Relaxed point defects in Sr11Ag4In9 (Cmmm)

Each is one defect in a periodic cell, named by the atoms that it adds and removes. Nearby atoms may have rearranged, and its site needn't be the most stable one. Unless it was free, the lattice is the bulk crystal's, which may come from another functional.

One In vacancy (Ag12In26Sr33), relaxed in r2SCAN:
71
Lattice="0 0 -11.9099 7.8954 -11.8638 0 0 -23.7277 -23.8198" pbc="T T T"
In 2.301 -25.544 -33.745
Sr 0.071 -23.673 -31.76
Sr 7.818 -31.595 -31.688
Sr 3.713 -27.891 -31.726
Ag 5.461 -26.144 -29.791
In 6.337 -29.147 -29.698
In 2.344 -25.372 -29.696
In 2.353 -22.076 -29.525
Sr 7.894 -31.728 -27.79
Sr 3.702 -27.888 -27.79
Sr 4.84 -23.748 -27.79
In 2.353 -22.076 -26.054
In 6.337 -29.147 -25.882
In 2.344 -25.372 -25.883
Ag 5.461 -26.144 -25.788
In 1.579 -17.304 -25.846
Sr 7.818 -31.595 -23.891
Sr 3.713 -27.891 -23.853
Sr 0.071 -23.673 -23.819
Sr 4.599 -23.711 -23.814
Sr 3.689 -19.649 -23.82
Sr 0.007 -14.902 -23.808
In 6.308 -29.167 -21.835
Ag 5.428 -26.129 -21.835
In 7.679 -23.745 -21.835
Ag 5.646 -21.322 -21.835
In 1.565 -17.413 -21.835
Ag 2.504 -14.385 -21.835
Sr 4.599 -23.711 -19.855
Sr 4.213 -16.08 -19.855
Sr 0.007 -14.902 -19.861
Sr 3.689 -19.649 -19.85
Sr 0.035 -8.817 -19.819
In 7.769 -23.724 -17.944
Ag 5.446 -21.306 -17.863
In 6.339 -18.278 -17.859
Ag 2.501 -14.344 -17.902
In 1.579 -17.304 -17.824
Sr 3.735 -19.5 -15.88
Sr 4.251 -15.961 -15.88
Sr 0.031 -14.811 -15.88
Sr 3.063 -11.885 -15.88
Sr 0.016 -8.888 -15.88
Ag 5.446 -21.306 -13.897
In 6.339 -18.278 -13.9
Ag 2.501 -14.344 -13.858
Ag 2.501 -9.407 -13.895
In 1.563 -6.397 -13.922
In 7.769 -23.724 -13.816
In 5.479 -13.467 -13.764
In 5.464 -10.254 -13.811
Sr 4.213 -16.08 -11.905
Sr 7.891 -15.722 -11.929
Sr 2.982 -11.86 -11.877
Sr 0.035 -8.817 -11.941
Sr 4.194 -7.683 -11.918
In 6.319 -18.244 -9.925
In 5.506 -13.469 -9.925
In 5.543 -10.232 -9.925
Ag 2.498 -9.362 -9.925
In 1.553 -6.367 -9.925
Sr 2.982 -11.86 -7.973
Sr 7.891 -15.722 -7.921
Sr 4.194 -7.683 -7.932
In 5.479 -13.467 -6.086
In 5.464 -10.254 -6.039
Ag 2.501 -9.407 -5.955
In 1.563 -6.397 -5.928
Sr 7.889 -15.759 -3.97
Sr 7.747 -11.902 -3.97
Sr 4.234 -7.722 -3.97
